Relaxed surfaces of KGe5P7 (P2/m)

Miller indices refer to the conventional cell with roughly a = 13.0 Å, b = 3.6 Å, c = 12.8 Å, beta = 89.7°. A slab's termination, or an adsorbate's site, needn't be the most stable one. Unless it was free, the lattice is the bulk crystal's, which may come from another functional.

A (100) slab (20 Ge, 4 K and 28 P atoms), relaxed in r2SCAN+rVV10:
52
Lattice="7.1338 0 0 0 12.4589 0 0 0 28.6487" pbc="T T F"
K 0 6.294 7.871
P 0 9.55 9.246
P 3.567 9.528 9.222
P 0 1.071 9.581
P 3.567 1.063 9.577
P 1.78 4.426 9.797
P 5.354 4.426 9.797
P 1.786 8.293 9.979
P 5.348 8.293 9.979
Ge 1.785 2.241 10.551
Ge 5.348 2.241 10.551
Ge 3.567 11.437 10.667
Ge 0 11.456 10.686
Ge 3.567 5.463 10.979
Ge 0 5.408 11.068
P 1.789 11.205 12.145
P 5.345 11.205 12.145
Ge 1.78 8.877 12.278
Ge 5.354 8.877 12.278
P 1.799 2.346 12.893
P 5.335 2.346 12.893
Ge 0 3.837 13.049
Ge 3.567 3.891 13.016
P 0 7.922 13.419
P 3.567 7.931 13.418
K 0 0.173 14.314
K 3.567 0.161 14.335
P 0 4.862 15.231
P 3.567 4.871 15.229
Ge 0 8.902 15.633
Ge 3.567 8.955 15.6
P 1.768 10.447 15.755
P 5.366 10.447 15.755
Ge 1.787 3.916 16.371
Ge 5.347 3.916 16.371
P 1.778 1.588 16.504
P 5.356 1.588 16.504
Ge 3.567 7.384 17.581
Ge 0 7.33 17.67
Ge 3.567 1.337 17.963
Ge 0 1.356 17.982
Ge 1.782 10.552 18.097
Ge 5.352 10.552 18.097
P 1.781 4.5 18.67
P 5.353 4.5 18.67
P 1.787 8.367 18.852
P 5.346 8.367 18.852
P 0 11.73 19.072
P 3.567 11.722 19.067
P 3.567 3.243 19.403
P 0 3.265 19.426
K 3.567 6.499 20.777

A (10-1) slab (20 Ge, 4 K and 28 P atoms), relaxed in r2SCAN+rVV10 with the first 34 atoms held:
52
Lattice="3.5669 0 0 0 17.9556 0 0 0 36.8772" pbc="T T F"
Ge 1.783 12.715 12.82
P 1.783 5.997 13.305
P 1.783 2.329 13.835
K 0 8.529 13.898
K 0 17.507 13.898
P 1.783 14.729 13.96
P 1.783 11.061 14.49
Ge 1.783 4.343 14.975
Ge 0 14.502 15.535
Ge 0 11.972 15.709
P 1.783 7.901 16.418
P 0 4.431 16.498
P 1.783 17.303 16.862
Ge 0 6.661 17.246
P 0 0.748 17.254
P 0 11.067 17.946
Ge 1.783 9.582 18.033
Ge 1.783 16.005 18.845
P 0 14.52 18.931
Ge 0 0.97 19.631
P 0 6.883 19.624
P 1.783 8.284 20.015
P 0 3.2 20.379
P 1.783 17.686 20.46
Ge 0 13.615 21.168
Ge 0 11.085 21.342
Ge 1.783 3.288 21.902
P 1.783 14.526 22.387
P 1.783 10.858 22.917
P 1.783 5.302 23.042
K 0 8.08 22.98
K 0 17.058 22.98
P 1.783 1.635 23.572
Ge 1.783 12.872 24.057
P 1.783 8.726 7.81
P 0 10.12 8.164
Ge 1.783 7.494 9.829
P 0 6.014 9.88
Ge 0 10.401 10.553
P 0 12.637 11.301
P 1.783 9.197 11.419
Ge 0 5.061 12.096
Ge 0 2.523 12.24
Ge 0 5.108 24.637
Ge 0 2.571 24.781
P 1.783 16.39 25.459
P 0 12.95 25.576
Ge 0 15.186 26.324
Ge 1.783 0.137 27.048
P 0 1.617 26.997
P 0 15.467 28.713
P 1.783 16.861 29.067

A (11-1) slab (40 Ge, 8 K and 56 P atoms), relaxed in r2SCAN+rVV10 with the first 38 atoms held:
104
Lattice="12.9594 0 0 -0.8212 13.5422 0 0 0 28.8598" pbc="T T F"
P 12.587 0.961 12.061
Ge 11.131 6.253 12.144
P 5.4 7.104 12.14
P -0.016 7.803 12.27
Ge 11.683 12.227 12.641
K 10.014 2.64 12.773
K 3.124 9.411 12.773
Ge 7.524 6.595 12.904
P 6.263 11.019 13.276
P 0.848 11.718 13.405
Ge 8.076 12.569 13.401
P 7.441 4.319 13.484
P 1.563 3.862 13.784
Ge 3.954 6.271 13.852
Ge 5.933 0.822 13.966
Ge 0.59 1.673 14.077
P 10.876 5.289 14.244
P 10.068 11.638 14.238
P 4.576 12.099 14.409
P 0.69 7.603 14.451
P 8.171 0.871 14.616
P 8.158 8.063 14.622
Ge 5.497 4.487 14.783
Ge 0.155 5.338 14.894
Ge 1.312 13.431 15.008
P 4.525 2.298 15.076
P 11.605 1.841 15.376
Ge 10.15 7.133 15.459
P 4.418 7.984 15.454
P 11.962 8.683 15.584
Ge 10.702 13.107 15.955
K 9.032 3.52 16.087
K 2.142 10.291 16.087
Ge 6.542 7.475 16.219
P 5.282 11.899 16.59
P -0.134 12.598 16.72
Ge 7.094 13.449 16.715
P 6.46 5.199 16.798
K 10.287 2.634 7.533
P 10.187 5.981 7.879
P 6.218 11.34 8.018
Ge 3.785 11.998 7.99
Ge 1.473 4.508 8.15
P 10.192 13.149 8.197
P -0.683 13.38 8.354
P 5.684 13.495 8.387
Ge 6.221 3.724 8.713
P 6.469 6.082 8.749
Ge 12.098 5.356 8.915
K 4.299 8.498 8.971
P 1.068 6.763 9.156
Ge 8.627 5.689 9.58
Ge 0.113 11.623 9.678
P 7.182 10.436 9.801
P 8.309 3.386 9.996
P 2.363 11.102 9.958
Ge 9.314 11.873 9.99
P 2.254 3.149 10.068
Ge 1.197 0.981 10.384
Ge 4.883 5.387 10.53
Ge 6.132 13.459 10.654
P 11.238 10.721 10.905
P 11.775 4.365 10.963
P 5.638 11.242 11.181
P 9.221 0.041 11.312
P 1.624 6.642 11.267
P 9.152 7.202 11.319
Ge 6.493 3.539 11.491
Ge 1.963 12.834 11.536
Ge 1.045 4.385 11.6
P 5.502 1.38 11.75
P 0.585 4.78 17.11
Ge 5.042 1.775 17.26
Ge 3.304 6.868 17.324
Ge 12.553 2.62 17.369
P 9.826 6.118 17.547
P 9.074 12.5 17.54
P 3.642 13.06 17.592
P -0.372 8.46 17.679
P 7.272 1.795 17.896
P 6.988 8.981 17.955
Ge 12.093 6.243 18.206
Ge 1.204 0.773 18.33
Ge 4.891 5.178 18.476
P 3.834 3.01 18.791
P 10.738 2.774 18.864
Ge 8.912 7.829 18.87
P 2.903 8.6 18.901
P 11.043 9.266 19.058
Ge 5.153 8.079 19.182
Ge 10.42 0.471 19.28
P 4.198 12.939 19.704
Ge 6.948 0.804 19.945
K 0.967 11.204 19.889
P 12.577 0.078 20.11
Ge -0.134 2.435 20.147
P 12.542 6.207 20.472
P 5.949 6.322 20.506
Ge 4.614 1.652 20.71
P 8.034 6.553 20.663
P 12.008 8.362 20.842
Ge 1.481 7.704 20.87
P 8.86 0.179 20.981
K 8.76 3.526 21.327

A (21-1) slab (40 Ge, 8 K and 56 P atoms), relaxed in r2SCAN+rVV10 with the first 40 atoms held:
104
Lattice="12.9594 0 0 -1.8029 14.7981 0 0 0 27.4533" pbc="T T F"
P 3.526 3.017 11.525
Ge -0.294 12.514 11.571
P -0.12 4.511 11.654
P 6.381 7.409 12.23
P 0.966 8.119 12.199
Ge 9.058 13.017 12.235
Ge 2.554 0.949 12.3
Ge 2.118 4.704 12.276
K 4.106 9.799 12.33
Ge 7.896 0.095 12.383
Ge 7.461 3.85 12.359
Ge 12.113 6.581 12.424
P 1.83 12.189 12.429
P 7.245 11.479 12.46
P 10.134 0.288 13.006
P 6.488 1.783 13.134
Ge 8.506 7.084 13.088
P 11.049 12.298 13.259
P 5.558 12.785 13.322
P 0.609 1.404 13.529
Ge 2.294 14.217 13.607
K 10.996 3.2 13.846
Ge 4.936 6.981 14.085
P 8.423 4.996 14.163
P 1.672 8.413 14.37
P 9.14 8.9 14.433
P 2.544 4.617 14.558
Ge -1.276 14.114 14.604
P 11.858 6.111 14.687
P -0.016 9.719 15.232
Ge 1.572 2.549 15.334
Ge 1.136 6.304 15.309
P 5.4 9.008 15.263
Ge 8.076 14.617 15.268
Ge 6.914 1.695 15.416
Ge 6.479 5.45 15.392
K 3.124 11.399 15.363
Ge 11.131 8.181 15.457
P 6.263 13.079 15.493
P 0.848 13.789 15.462
K -1.357 14.792 7.406
P 10.104 3.145 7.723
Ge 7.654 3.789 7.654
P 4.496 1.285 8.33
P 1.14 2.995 8.289
P 11.029 5.038 8.342
Ge 1.017 11.878 8.427
K 5.49 8.464 8.781
Ge 7.221 13.195 8.942
P 7.573 5.834 9.02
P 4.156 5.273 9.087
Ge 3.207 3.01 9.211
P 2.789 10.66 9.209
Ge 0.298 4.793 9.343
Ge 1.674 14.368 9.296
Ge 8.475 2.265 9.433
P 2.269 6.458 9.384
Ge 10.062 11.347 9.695
P 8.37 9.922 9.931
P 9.354 13.514 9.933
P -0.653 10.809 9.975
P 7.716 0.097 10.051
Ge 9.571 5.465 10.111
P 6.681 11.294 10.333
Ge 3.08 12.603 10.39
K 11.93 1.725 10.472
P -0.271 14.642 10.523
Ge 6.106 5.421 10.84
P 9.387 3.409 11.216
P 10.144 7.326 11.389
P 2.675 6.861 11.52
P 9.126 1.887 16.086
P 5.483 3.411 16.066
P 4.539 14.332 16.142
Ge 7.525 8.642 16.177
P 10.04 13.868 16.295
P -0.363 2.998 16.474
Ge 2.907 0.959 16.846
P 7.522 6.501 17.194
Ge 4.225 8.585 17.324
P 0.543 9.898 17.357
K 10.076 4.676 17.534
Ge 12.395 0.934 17.571
P 1.292 6.3 17.641
P 10.824 7.674 17.732
P 7.881 10.368 17.752
P -1.144 11.267 17.773
Ge 10.132 9.828 18.021
Ge 0.574 4.132 18.252
P 4.882 14.703 18.288
Ge 8.635 1.613 18.383
Ge 5.74 3.375 18.402
Ge 5.6 6.779 18.439
P 4.575 10.554 18.399
P 4.81 1.117 18.56
P 1.433 0.535 18.65
Ge -0.017 8.006 18.759
K 1.721 12.71 18.959
P 4.391 5.091 19.196
P 10.932 1.367 19.335
Ge 6.262 9.259 19.304
P 7.775 3.426 19.398
Ge 1.382 2.565 20.006
P 11.927 3.183 20.015

A (012) slab (40 Ge, 8 K and 56 P atoms), relaxed in r2SCAN+rVV10 with the first 38 atoms held:
104
Lattice="13.0898 0 0 -0.159 14.3559 0 0 0 27.7821" pbc="T T F"
Ge 10.82 13.143 11.782
Ge 9.766 2.646 11.937
P 11.518 6.257 11.95
Ge 9.169 6.306 11.978
P 4.597 9.881 11.97
Ge 9.262 10.006 12.042
P 8.51 13.6 12.045
P 4.263 13.696 12.099
P 0.822 3.207 12.259
P 2.042 6.956 12.35
Ge 11.708 4.061 12.747
P 7.773 11.626 12.969
P 4.999 4.678 13.101
Ge 1.063 12.243 13.323
P 10.73 9.349 13.72
P 11.95 13.097 13.811
P 8.509 2.608 13.971
P 4.262 2.704 14.026
Ge 3.509 6.298 14.028
P 8.175 6.424 14.101
P 1.254 10.047 14.12
Ge 3.603 9.999 14.092
Ge 3.006 13.658 14.133
Ge 1.952 3.162 14.288
K 6.465 0.088 14.583
K 12.931 7.266 14.583
Ge 10.82 11.37 14.878
Ge 9.766 0.874 15.033
P 11.518 4.484 15.045
Ge 9.169 4.533 15.073
P 4.597 8.108 15.065
Ge 9.262 8.234 15.137
P 8.51 11.828 15.14
P 4.263 11.924 15.195
P 0.822 1.435 15.354
P 2.042 5.183 15.445
Ge 11.708 2.288 15.843
P 7.773 9.853 16.064
K 12.454 10.658 6.686
P 9.106 10.643 7.345
Ge 2.036 6.93 7.626
Ge 2.696 10.852 7.668
Ge 2.579 3.628 7.851
P 1.111 13.069 7.881
K 6.605 3.612 8.047
P 4.034 5.589 8.088
Ge 9.875 8.74 8.323
P 11.944 8.004 8.37
Ge 3.16 13.982 8.432
Ge 10.908 0.262 8.52
Ge 9.43 5.138 8.819
P 4.442 12.054 8.844
Ge 9.683 12.224 8.893
P 8.246 7.272 8.987
P 2.319 8.839 9.025
P 3.88 1.77 9.07
P 0.954 5.27 9.122
Ge 11.704 5.959 9.534
P 9.017 1.243 9.748
P 4.936 6.205 10.04
P 7.875 13.591 9.974
Ge 0.881 13.712 10.118
P 12.081 0.446 10.589
P 10.784 11.153 10.639
Ge 3.518 8.063 10.83
P 8.449 4.392 10.895
Ge 3.598 11.783 10.999
Ge 2.866 0.906 11.078
P 4.202 4.422 11.062
P 8 8.107 11.096
P 1.251 11.665 11.085
Ge 1.912 4.969 11.204
K 12.964 8.952 11.187
K 6.288 1.888 11.414
P 5.17 3.356 15.977
Ge 0.901 10.327 16.421
P 10.747 7.438 16.715
P 11.767 11.135 16.987
Ge 2.562 1.301 17.144
P 4.941 1.467 17.108
Ge 3.567 8.269 17.092
Ge 2.768 11.726 17.132
P 9.047 0.179 17.248
Ge 3.474 4.67 17.218
P 8.461 4.197 17.314
P 1.225 8.222 17.311
Ge 12.894 0.036 17.599
Ge 9.859 2.236 17.902
Ge 9.267 6.294 18.075
Ge 10.748 9.309 18.083
K 6.258 12.523 18.146
P 12.188 2.341 18.182
P 8.48 9.923 18.154
Ge 10.709 13.132 18.225
P 1.863 13.718 18.363
P 4.095 6.574 18.545
P 3.949 10.118 18.493
P 2.633 3.067 18.735
K 12.945 5.669 18.838
P 7.744 7.972 18.917
P 4.524 2.011 19.161
Ge 2.309 8.439 19.531
P 9.53 7.283 20.213
P 11.248 8.569 20.172

A (11-1) slab (40 Ge, 8 K and 56 P atoms), relaxed in r2SCAN+rVV10 with the first 41 atoms held:
104
Lattice="12.9594 0 0 -0.8212 13.5422 0 0 0 28.4458" pbc="T T F"
Ge 6.093 13.484 11.784
Ge 1.572 0.793 11.895
P 11.858 4.409 12.063
P 11.049 10.758 12.057
P 5.558 11.219 12.227
P 1.672 6.723 12.27
P 9.14 7.184 12.44
P 8.331 13.533 12.434
Ge 6.479 3.607 12.602
Ge 1.136 4.458 12.713
Ge 2.294 12.551 12.826
P 5.506 1.418 12.895
P 12.587 0.961 13.194
Ge 11.131 6.253 13.277
P 5.4 7.104 13.273
P -0.016 7.803 13.403
Ge 11.683 12.227 13.774
K 10.014 2.64 13.906
K 3.124 9.411 13.906
Ge 7.524 6.595 14.037
P 6.263 11.019 14.409
P 0.848 11.718 14.538
Ge 8.076 12.569 14.534
P 7.441 4.319 14.617
P 1.563 3.862 14.917
Ge 3.954 6.271 14.985
Ge 5.933 0.822 15.099
Ge 0.59 1.673 15.21
P 10.876 5.289 15.377
P 10.068 11.638 15.371
P 4.576 12.099 15.542
P 0.69 7.603 15.584
P 8.171 0.871 15.749
P 8.158 8.063 15.755
Ge 5.497 4.487 15.916
Ge 0.155 5.338 16.027
Ge 1.312 13.431 16.14
P 4.525 2.298 16.209
P 11.605 1.841 16.508
Ge 10.15 7.133 16.591
P 4.418 7.984 16.587
P 0.78 11.768 7.328
P 9.014 4.012 7.87
Ge 6.617 4.671 8.025
Ge 7.184 12.503 8.051
Ge 1.365 0.322 8.289
P 3.328 1.406 8.319
Ge 10.074 10.714 8.343
P 8.514 9.14 8.409
P -0.542 10.356 8.429
P 0.294 3.422 8.495
P 10.077 5.61 8.919
Ge 2.75 12.226 8.931
P 9.329 12.749 9.044
P 6.778 10.334 9.085
Ge 7.421 2.743 9.397
P 6.746 0.481 9.515
Ge 2.332 3.262 9.518
P 3.249 5.535 9.706
K 4.05 8.73 9.711
Ge 12.327 5.028 9.811
P 6.605 6.343 9.808
K 10.73 2.078 9.944
P 1.307 6.65 10.11
P 0.113 0.193 10.183
Ge -0.347 11.455 10.482
Ge 8.609 5.685 10.75
P 1.89 11.113 10.937
P 7.305 10.177 11.243
Ge 9.085 11.758 11.173
P 8.393 3.441 11.377
Ge 5.158 5.494 11.475
P 2.588 2.893 11.789
P 11.944 8.698 16.535
Ge 10.672 13.097 17.08
K 2.115 10.179 17.281
K 9.008 3.416 17.371
Ge 6.538 7.462 17.385
P 5.076 12.045 17.67
Ge 7.803 0.082 17.949
P 6.517 5.165 17.904
P -0.158 12.593 17.878
P 3.174 13.133 18.146
P 0.524 4.931 18.277
Ge 4.927 1.808 18.481
Ge 3.171 7.08 18.483
Ge 12.474 2.742 18.583
P 9.925 6.182 18.73
P -0.431 8.505 18.682
P 9.023 12.635 18.751
Ge 4.604 5.155 19.193
P 6.922 8.787 19.294
P 7.012 1.636 19.371
Ge 9.192 8.254 19.406
P 10.859 9.731 19.443
Ge 0.658 0.697 19.653
P 3.615 3.25 19.748
Ge 12.105 6.35 19.687
Ge 11.109 0.707 19.891
P 10.635 2.877 20.045
P 3.446 8.711 20.073
Ge 5.245 7.387 20.567
K 0.886 11.001 20.621
K 7.818 4.395 20.832

A (21-1) slab (40 Ge, 8 K and 56 P atoms), relaxed in r2SCAN+rVV10 with the first 42 atoms held:
104
Lattice="12.9594 0 0 -1.8029 14.7981 0 0 0 27.4853" pbc="T T F"
P 1.672 8.413 11.654
P 9.14 8.9 11.718
P 2.544 4.617 11.842
Ge -1.276 14.114 11.888
P 11.858 6.111 11.971
P 5.4 9.008 12.547
P -0.016 9.719 12.517
Ge 1.572 2.549 12.618
Ge 1.136 6.304 12.593
K 3.124 11.399 12.647
Ge 8.076 14.617 12.552
Ge 6.914 1.695 12.7
Ge 6.479 5.45 12.676
Ge 11.131 8.181 12.742
P 0.848 13.789 12.747
P 6.263 13.079 12.777
P 9.153 1.888 13.323
Ge 7.524 8.684 13.406
P 5.506 3.383 13.452
P 10.068 13.898 13.576
P 4.576 14.385 13.639
P 12.587 3.004 13.846
Ge 3.115 1.019 13.925
K 10.014 4.8 14.163
Ge 3.954 8.58 14.402
P 7.441 6.596 14.481
P 0.69 10.013 14.688
P 8.158 10.5 14.751
Ge 12.504 0.916 14.921
P 1.563 6.217 14.875
P 10.876 7.711 15.004
P -0.997 11.319 15.55
Ge 8.897 1.419 15.585
Ge 0.155 7.904 15.626
P 4.418 10.608 15.58
Ge 5.933 3.295 15.733
Ge 0.59 4.149 15.651
Ge 5.497 7.05 15.709
K 2.142 12.999 15.68
P 1.669 0.591 15.78
Ge 10.15 9.781 15.775
P 5.282 14.679 15.81
K 11.905 1.757 7.636
P -0.037 14.691 7.68
Ge 6.694 5.353 7.929
P 9.167 4.678 8.054
Ge 2.362 14.269 8.1
P 0.187 4.516 8.618
P 10.065 6.596 8.644
P 3.74 2.995 8.837
Ge -0.219 12.854 9.013
K 4.506 9.978 9.156
P 3.152 6.875 9.348
P 6.609 7.405 9.313
Ge 6.222 14.774 9.255
Ge 2.267 4.633 9.525
P 1.923 12.317 9.506
Ge 2.597 1.201 9.606
Ge -0.688 6.32 9.648
P 1.197 7.993 9.572
Ge 7.519 3.866 9.731
Ge 8.979 12.876 9.994
P 10.174 0.269 10.244
P 7.303 11.468 10.26
P 6.758 1.695 10.361
Ge 8.599 7.035 10.421
P 11.132 12.185 10.548
P 5.646 12.886 10.657
P 0.597 1.409 10.782
K 10.971 3.29 10.857
Ge 2.331 14.283 10.926
Ge 5.146 7.018 11.148
P 8.406 4.99 11.534
P 5.352 1.127 16.439
P 8.146 3.49 16.401
P 4.506 5.01 16.384
P 10.801 0.42 16.475
Ge 6.554 10.216 16.511
P 11.601 4.398 16.923
Ge 1.883 2.55 17.182
P 6.609 8.067 17.489
Ge 3.08 9.938 17.539
P -0.419 11.743 17.615
Ge 11.305 2.229 17.829
P 0.981 8.444 17.761
K 9.217 6.222 18.067
P 10.11 9.238 18.077
P 10.744 12.933 18.085
P 6.946 11.862 18.16
Ge 9.221 11.337 18.411
P 5.692 1.455 18.581
Ge 7.742 3.116 18.697
Ge 4.809 4.926 18.709
Ge 4.684 8.36 18.728
P 3.326 11.898 18.699
P 3.83 2.694 18.871
Ge -0.655 9.781 18.943
P 0.359 2.198 18.989
Ge 12.08 4.379 19.373
K 0.769 14.371 19.372
P 3.496 6.659 19.55
Ge 5.148 10.781 19.529
P 9.943 2.683 19.624
P 6.824 4.896 19.756

A (012) slab (40 Ge, 8 K and 56 P atoms), relaxed in r2SCAN+rVV10 with the first 40 atoms held:
104
Lattice="13.0898 0 0 -0.159 14.3559 0 0 0 27.5437" pbc="T T F"
Ge 1.952 6.707 11.443
K 6.465 3.633 11.738
K 12.931 10.811 11.738
Ge 10.979 0.559 12.033
Ge 9.766 4.419 12.188
P 11.518 8.029 12.2
Ge 9.169 8.078 12.228
P 4.597 11.653 12.22
P 8.669 1.017 12.295
P 4.422 1.113 12.35
Ge 9.262 11.779 12.292
P 0.822 4.98 12.509
P 2.042 8.728 12.6
Ge 11.708 5.833 12.998
P 7.773 13.398 13.22
P 4.999 6.451 13.351
Ge 1.063 14.016 13.573
P 10.73 11.121 13.971
P 12.109 0.513 14.062
P 8.509 4.381 14.221
P 4.262 4.476 14.276
Ge 3.509 8.07 14.279
Ge 3.603 11.771 14.343
Ge 3.165 1.075 14.383
P 8.175 8.196 14.351
P 1.254 11.82 14.371
Ge 1.952 4.934 14.538
K 6.465 1.86 14.833
K 12.931 9.038 14.833
Ge 10.82 13.143 15.128
Ge 9.766 2.646 15.283
Ge 9.169 6.306 15.323
P 11.518 6.257 15.296
P 4.597 9.881 15.315
Ge 9.262 10.006 15.387
P 8.51 13.6 15.39
P 4.263 13.696 15.445
P 0.822 3.207 15.604
P 2.042 6.956 15.696
Ge 11.708 4.061 16.093
K 12.171 12.306 7.384
P 10.621 0.76 7.614
P 10.463 4.607 7.736
P 9.508 8.233 7.802
Ge 2.038 8.689 7.853
P 8.649 11.914 7.873
Ge 2.603 12.621 7.932
P 1.251 0.557 8.132
Ge 2.694 5.33 8.066
K 6.816 5.328 8.081
P 4.068 7.354 8.325
P 11.385 9.34 8.531
Ge 3.342 1.39 8.678
Ge 10.771 2.615 8.939
Ge 9.374 13.739 9.087
P 4.412 13.777 9.078
Ge 9.993 6.296 9.204
Ge 9.232 10.129 9.165
P 3.997 3.518 9.306
P 1.086 6.973 9.35
P 2.14 10.589 9.309
Ge 11.941 7.542 9.94
P 8.759 2.91 10.012
P 7.94 0.855 10.267
P 4.931 7.998 10.28
Ge 1.029 1.239 10.357
P 10.745 12.92 10.837
P 12.089 2.339 10.955
P 8.501 6.132 11.051
Ge 3.472 9.852 11.066
P 8.179 9.962 11.237
Ge 3.586 13.56 11.244
Ge 2.927 2.707 11.301
P 4.238 6.181 11.303
P 1.219 13.521 11.31
P 7.698 11.637 16.116
P 5.057 4.809 16.303
Ge 0.926 12.312 16.686
P 10.683 9.292 17.122
P 11.667 12.919 17.25
P 8.849 2.061 17.439
P 4.422 2.964 17.384
Ge 3.56 6.374 17.369
Ge 3.559 9.95 17.418
P 8.196 6.076 17.466
Ge 2.965 13.766 17.471
Ge 2.076 3.193 17.626
P 1.213 10.184 17.68
Ge 9.547 4.171 17.975
Ge 8.855 8.282 18.109
P 8.281 11.641 18.264
K 6.238 14.327 18.415
P 11.8 4.37 18.451
Ge 10.42 0.439 18.57
K 0.208 7.324 18.64
P 4.256 8.129 18.645
Ge 10.641 11.143 18.642
P 4.088 11.882 18.63
Ge 12.272 2.088 18.833
P 7.297 9.712 18.773
P 1.28 1.434 18.887
P 2.577 5.007 19.045
Ge 1.839 11.851 19.346
P 4.374 3.818 19.412

A (21-2) slab (40 Ge, 8 K and 56 P atoms), relaxed in r2SCAN+rVV10 with the first 38 atoms held:
104
Lattice="14.3567 0 0 -3.3998 14.5146 0 0 0 26.6536" pbc="T T F"
Ge 12.231 3.659 11.336
Ge 11.395 7.346 11.317
P 13.648 0.229 11.601
P 6.429 14.425 11.608
P 4.502 6.854 11.734
K 7.267 5.352 11.931
K -1.611 12.609 11.931
P 10.033 3.849 12.128
P 0.886 10.474 12.261
P 4.705 10.794 12.254
Ge 3.14 3.358 12.545
Ge 2.304 7.045 12.526
P 4.623 0.081 12.778
Ge 13.624 2.233 12.904
Ge 6.259 1.807 12.99
P 1.426 4.852 13.02
P 7.602 8.291 13.014
Ge 9.958 1.713 13.105
P 2.656 1.162 13.291
P 10.106 10.88 13.363
Ge 2.804 10.329 13.548
P 5.16 3.75 13.64
P 11.336 7.19 13.634
Ge -0.862 9.808 13.749
Ge 6.503 10.234 13.664
P 8.139 11.961 13.875
Ge 10.458 4.997 14.128
Ge 9.622 8.684 14.108
P 8.057 1.248 14.399
P 11.876 1.567 14.392
P 2.729 8.192 14.525
K 5.495 6.69 14.722
K 10.973 13.947 14.722
P 8.26 5.187 14.92
P 2.933 12.131 15.045
P -0.886 11.812 15.052
Ge 1.367 4.696 15.336
Ge 0.531 8.383 15.317
Ge 10.91 7.537 7.891
P 8.951 0.057 8.048
Ge 2.991 7.1 7.985
P 0.47 4.71 8.104
P 5.328 5.8 8.157
Ge 6.971 7.382 8.169
P 7.5 14.024 8.162
K 8.777 4.034 8.442
K 0.872 11.503 8.358
Ge -0.297 2.737 8.687
Ge -1.277 6.173 8.722
P -0.177 8.293 8.831
P -2.088 9.453 8.759
Ge 5.197 2.175 9.325
P 11.804 2.664 9.282
P 2.968 9.202 9.32
P 6.606 9.346 9.451
P -0.662 14.162 9.478
Ge 3.716 5.662 9.862
P 9.592 7.027 9.905
Ge 1.115 1.209 10.113
Ge 7.988 0.407 10.239
Ge 11.659 0.484 10.228
P 3.325 3.36 10.265
P 2.842 13.332 10.334
P 4.581 0.223 10.516
P 7.021 2.458 10.836
Ge 1.242 8.611 10.813
Ge 8.4 8.851 10.838
Ge 4.728 8.988 10.766
P 11.955 9.584 10.924
P -1.226 5.844 11.026
P 9.998 10.627 11.153
P 2.764 1.414 15.501
P -0.369 6.197 15.628
P 0.807 2.458 15.73
Ge 4.362 3.191 15.815
Ge 11.52 3.43 15.841
P 5.741 9.584 15.817
Ge 8.034 3.053 15.888
P 8.181 11.818 16.138
P 6.52 13.224 16.32
P 9.437 8.682 16.388
Ge 1.103 11.557 16.426
Ge 4.774 11.635 16.415
Ge 11.647 10.833 16.541
P 3.17 5.014 16.748
Ge 9.046 6.38 16.791
P 6.156 2.695 17.202
P 10.024 12.394 17.175
P 9.794 2.839 17.334
Ge 7.565 9.866 17.329
P 0.958 9.378 17.372
P 12.939 3.749 17.823
P 0.493 2.589 17.895
Ge -0.318 5.868 17.931
Ge -1.297 9.305 17.966
K 3.985 8.007 18.212
K 11.89 0.538 18.295
Ge 5.791 4.66 18.485
P 7.434 6.241 18.497
P 12.292 7.331 18.549
P 1.862 12.532 18.492
P 3.81 11.985 18.606
Ge 9.771 4.942 18.669
Ge 1.852 4.504 18.762

A (11-2) slab (40 Ge, 8 K and 56 P atoms), relaxed in r2SCAN+rVV10 with the first 36 atoms held:
104
Lattice="13.5671 0 0 1.7222 14.2531 0 0 0 27.7101" pbc="T T F"
P 2.705 4.134 11.556
Ge 10.359 4.493 12.026
P 12.485 3.352 12.055
P 14.13 6.915 12.433
P 6.803 3.495 12.478
P 6.95 7.324 12.537
K 4.362 1.275 12.598
P 3.497 9.478 12.658
P 3.644 13.307 12.717
P 9.884 9.888 12.762
P 11.529 13.45 13.14
Ge 13.655 12.309 13.169
P 7.742 12.668 13.64
Ge 7.439 5.35 13.707
Ge 7.547 1.645 13.796
P 2.947 4.3 13.838
Ge 7.999 9.009 13.801
Ge 9.97 11.912 13.914
P 13.37 10.13 13.983
K 11.538 7.565 14.102
P 9.706 5.001 14.22
Ge 13.106 3.218 14.289
Ge 1.51 6.122 14.403
P 6.562 10.83 14.365
Ge 1.962 13.486 14.407
Ge 2.07 9.781 14.496
P 1.767 2.462 14.564
Ge 9.421 2.821 15.034
P 11.547 1.68 15.063
P 13.193 5.243 15.441
P 5.865 1.823 15.486
P 6.012 5.652 15.545
K 5.147 13.856 15.606
P 2.559 7.806 15.666
P 2.706 11.635 15.725
P 8.946 8.216 15.77
Ge 1.508 0.911 7.282
K 12.968 10.576 7.456
Ge 9.392 5.757 7.55
P 15.082 13.466 7.806
Ge 1.394 6.895 7.898
P 10.243 8.137 8.065
Ge 9.139 0.165 8.169
P 4.973 7.619 8.449
P 3.497 6.002 8.676
Ge 3.632 9.314 8.871
Ge 3.518 13.17 8.947
K 4.996 3.316 8.96
P 13.501 5.305 8.98
Ge 11.278 6.157 9.099
P 8.535 8.879 9.249
P 7.698 5.341 9.316
P 2.539 1.045 9.44
P 7.503 1.53 9.423
P 1.477 8.737 9.398
P 10.761 11.934 9.48
P 4.552 11.28 9.777
P 10.607 0.946 9.953
Ge 14.289 13.879 9.955
Ge 8.372 3.526 10.715
Ge 8.395 7.052 10.724
Ge 9.087 10.776 10.679
P 3.816 5.99 10.892
K 12.303 9.239 10.87
P 14.235 11.761 10.96
Ge 11.012 13.601 10.985
Ge 0.99 0.618 11.144
Ge 14.029 4.926 11.224
P 7.154 0.288 11.283
P 10.633 6.624 11.261
Ge 2.388 7.844 11.38
P 7.597 12.617 11.384
Ge 2.94 11.417 11.535
Ge 12.633 10.621 16.144
P 10.578 11.827 16.146
P 6.862 11.042 16.571
P 1.873 2.486 16.726
P 0.653 0.602 16.789
Ge 6.529 3.639 16.754
Ge 7.077 7.311 16.871
P 12.367 8.429 16.855
Ge 6.532 0.112 17.047
Ge 9.101 10.232 16.963
P 8.839 3.419 17.205
P 5.698 9.316 17.306
Ge 12.055 1.509 17.358
Ge 1.025 8.016 17.435
Ge 14.429 11.786 17.413
Ge 13.954 4.369 17.507
Ge 8.696 1.228 17.944
K 10.813 5.883 17.935
P 12.24 14.229 18.173
P 4.87 0.983 18.582
P 5.329 3.193 18.743
P 12.44 3.235 18.76
P 0.912 6.2 18.858
P 7.826 6.472 18.866
P 14.718 9.879 18.888
K 3.866 12.109 18.989
Ge 12.425 8.831 19.191
P 9.985 10.016 19.183
Ge 8.183 8.626 19.342
P 6.348 9.966 19.285
Ge 6.792 1.594 19.741
